Relaxed point defects in LiO (P63/mmc)

Each is one defect in a periodic cell, named by the atoms that it adds and removes. Nearby atoms may have rearranged, and its site needn't be the most stable one. Unless it was free, the lattice is the bulk crystal's, which may come from another functional.

One Li vacancy (Li127O128, charge -1), relaxed in r2SCAN:
255
Lattice="6.2237 10.7797 0 -6.2237 10.7797 0 0 0 15.191" pbc="T T T"
Li -3.099 5.382 0.003
Li 0 5.381 0.021
Li 3.099 5.382 0.003
Li -4.67 8.103 0.002
Li -1.557 8.086 0.008
Li 1.557 8.086 0.008
Li 4.669 8.103 0.003
Li -3.121 10.787 0.021
Li 0 10.783 0.008
Li 3.121 10.787 0.021
Li -1.571 13.47 0.002
Li 1.571 13.47 0.002
Li 0 16.172 0.013
Li 0 0.147 0.182
Li -1.431 2.624 0.183
Li 1.431 2.624 0.183
O 0 3.663 1.138
O -1.565 6.306 1.131
O 1.564 6.306 1.131
O -3.101 8.969 1.13
O 0 8.984 1.131
O 3.1 8.969 1.13
O -4.608 11.645 1.137
O 4.608 11.645 1.137
O -1.537 11.677 1.13
O 1.536 11.677 1.13
O -3.117 14.371 1.13
O 0 14.377 1.13
O 3.117 14.371 1.13
O -1.553 17.068 1.13
O 1.553 17.068 1.13
O 0 19.77 1.13
Li -1.549 4.506 1.9
Li 1.548 4.506 1.9
Li -3.119 7.185 1.899
Li 0 7.188 1.899
Li 3.119 7.185 1.899
Li -4.653 9.883 1.899
Li -1.556 9.884 1.899
Li 1.556 9.884 1.899
Li 4.653 9.883 1.899
Li -3.104 12.566 1.899
Li 0 12.587 1.899
Li 3.104 12.566 1.899
Li -1.563 15.27 1.899
Li 1.563 15.27 1.899
Li 0 17.976 1.899
O 0 3.664 2.661
O -1.564 6.308 2.668
O 1.564 6.308 2.668
O -3.1 8.971 2.668
O 0 8.987 2.668
O 3.1 8.971 2.668
O -4.608 11.647 2.66
O 4.608 11.647 2.66
O -1.537 11.68 2.668
O 1.536 11.68 2.668
O -3.117 14.373 2.668
O 0 14.38 2.668
O 3.117 14.373 2.668
O -1.553 17.07 2.668
O 1.553 17.07 2.668
O 0 19.773 2.668
Li 0 0.147 3.615
Li -1.43 2.624 3.616
Li 1.43 2.624 3.616
Li -3.1 5.382 3.795
Li 0 5.38 3.778
Li 3.099 5.382 3.795
Li -4.67 8.102 3.795
Li -1.557 8.086 3.79
Li 1.557 8.086 3.79
Li 4.67 8.102 3.795
Li -3.122 10.787 3.777
Li 0 10.782 3.79
Li 3.121 10.787 3.777
Li -1.57 13.47 3.795
Li 1.57 13.47 3.795
Li 0 16.171 3.785
O 0 1.796 4.913
O -1.55 4.505 4.929
O 1.55 4.506 4.929
O -3.112 7.186 4.928
O 0 7.192 4.928
O 3.111 7.186 4.928
O -4.652 9.879 4.929
O -1.551 9.878 4.928
O 1.551 9.878 4.928
O 4.651 9.879 4.929
O -3.102 12.564 4.929
O 0 12.576 4.927
O 3.101 12.564 4.929
O -1.559 15.27 4.924
O 1.558 15.27 4.924
O 0 17.969 4.924
Li 0 3.591 5.655
Li -1.552 6.292 5.69
Li 1.552 6.293 5.69
Li -3.107 8.986 5.69
Li 0 8.984 5.691
Li 3.107 8.986 5.689
Li -4.67 11.681 5.655
Li -1.555 11.674 5.69
Li 1.555 11.674 5.69
Li 4.67 11.681 5.654
Li -3.137 14.36 5.655
Li 0 14.373 5.689
Li 3.137 14.359 5.655
Li -1.557 17.07 5.689
Li 1.557 17.07 5.689
Li 0 19.794 5.655
O 0 1.799 6.449
O -1.553 4.5 6.467
O 1.553 4.5 6.467
O -3.112 7.189 6.465
O 0 7.192 6.466
O 3.112 7.189 6.465
O -4.661 9.883 6.467
O -1.553 9.882 6.466
O 1.553 9.882 6.466
O 4.661 9.883 6.467
O -3.108 12.574 6.466
O 0 12.579 6.465
O 3.108 12.574 6.466
O -1.561 15.271 6.461
O 1.561 15.271 6.46
O 0 17.975 6.461
Li 0 0.005 7.575
Li -1.553 2.695 7.575
Li 1.553 2.695 7.575
Li -3.107 5.384 7.583
Li 0 5.381 7.582
Li 3.107 5.384 7.583
Li -4.672 8.095 7.582
Li -1.557 8.086 7.593
Li 1.557 8.086 7.593
Li 4.672 8.095 7.582
Li -3.121 10.787 7.581
Li 0 10.783 7.593
Li 3.12 10.787 7.581
Li -1.566 13.476 7.582
Li 1.565 13.476 7.582
Li 0 16.171 7.595
O 0 3.591 8.726
O -1.556 6.288 8.726
O 1.556 6.288 8.726
O -3.113 8.985 8.726
O 0 8.984 8.726
O 3.113 8.985 8.726
O -4.67 11.68 8.725
O -1.557 11.68 8.725
O 1.556 11.68 8.725
O 4.67 11.68 8.725
O -3.114 14.373 8.726
O 0 14.375 8.725
O 3.114 14.373 8.726
O -1.555 17.068 8.725
O 1.554 17.068 8.725
O 0 19.766 8.725
Li 0 1.799 9.494
Li -1.555 4.492 9.494
Li 1.554 4.492 9.494
Li -3.115 7.187 9.494
Li 0 7.186 9.494
Li 3.114 7.187 9.494
Li -4.669 9.886 9.494
Li -1.559 9.885 9.494
Li 1.558 9.885 9.494
Li 4.669 9.886 9.494
Li -3.115 12.578 9.494
Li 0 12.582 9.494
Li 3.114 12.578 9.494
Li -1.558 15.272 9.494
Li 1.558 15.272 9.494
Li 0 17.971 9.494
O 0 3.595 10.263
O -1.556 6.291 10.263
O 1.556 6.291 10.263
O -3.113 8.988 10.263
O 0 8.988 10.263
O 3.113 8.988 10.263
O -4.67 11.683 10.263
O -1.557 11.683 10.263
O 1.557 11.682 10.263
O 4.67 11.683 10.263
O -3.114 14.376 10.263
O 0 14.378 10.263
O 3.114 14.376 10.263
O -1.555 17.071 10.263
O 1.555 17.071 10.263
O 0 19.769 10.263
Li 0 0.005 11.413
Li -1.553 2.695 11.413
Li 1.553 2.695 11.413
Li -3.107 5.384 11.406
Li 0 5.382 11.407
Li 3.107 5.384 11.406
Li -4.672 8.095 11.406
Li -1.557 8.086 11.396
Li 1.557 8.086 11.396
Li 4.672 8.095 11.406
Li -3.12 10.786 11.407
Li 0 10.783 11.396
Li 3.12 10.786 11.407
Li -1.565 13.476 11.406
Li 1.565 13.476 11.406
Li 0 16.172 11.394
O 0 1.797 12.54
O -1.553 4.498 12.522
O 1.553 4.498 12.522
O -3.112 7.187 12.524
O 0 7.19 12.524
O 3.112 7.187 12.524
O -4.661 9.881 12.522
O -1.553 9.88 12.523
O 1.553 9.88 12.523
O 4.661 9.881 12.522
O -3.108 12.571 12.522
O 0 12.577 12.524
O 3.108 12.571 12.521
O -1.561 15.269 12.528
O 1.561 15.269 12.528
O 0 17.972 12.528
Li 0 3.592 13.334
Li -1.552 6.293 13.299
Li 1.552 6.293 13.299
Li -3.107 8.986 13.299
Li 0 8.985 13.298
Li 3.107 8.986 13.299
Li -4.67 11.681 13.334
Li -1.555 11.675 13.299
Li 1.555 11.675 13.299
Li 4.67 11.681 13.334
Li -3.137 14.36 13.333
Li 0 14.374 13.3
Li 3.137 14.36 13.333
Li -1.557 17.07 13.3
Li 1.557 17.07 13.3
Li 0 19.794 13.333
O 0 1.8 14.075
O -1.55 4.509 14.06
O 1.55 4.509 14.06
O -3.111 7.19 14.062
O 0 7.195 14.061
O 3.112 7.19 14.062
O -4.652 9.882 14.059
O -1.551 9.882 14.061
O 1.551 9.882 14.061
O 4.652 9.882 14.06
O -3.102 12.567 14.059
O 0 12.579 14.061
O 3.102 12.567 14.059
O -1.559 15.273 14.065
O 1.559 15.273 14.065
O 0 17.973 14.065
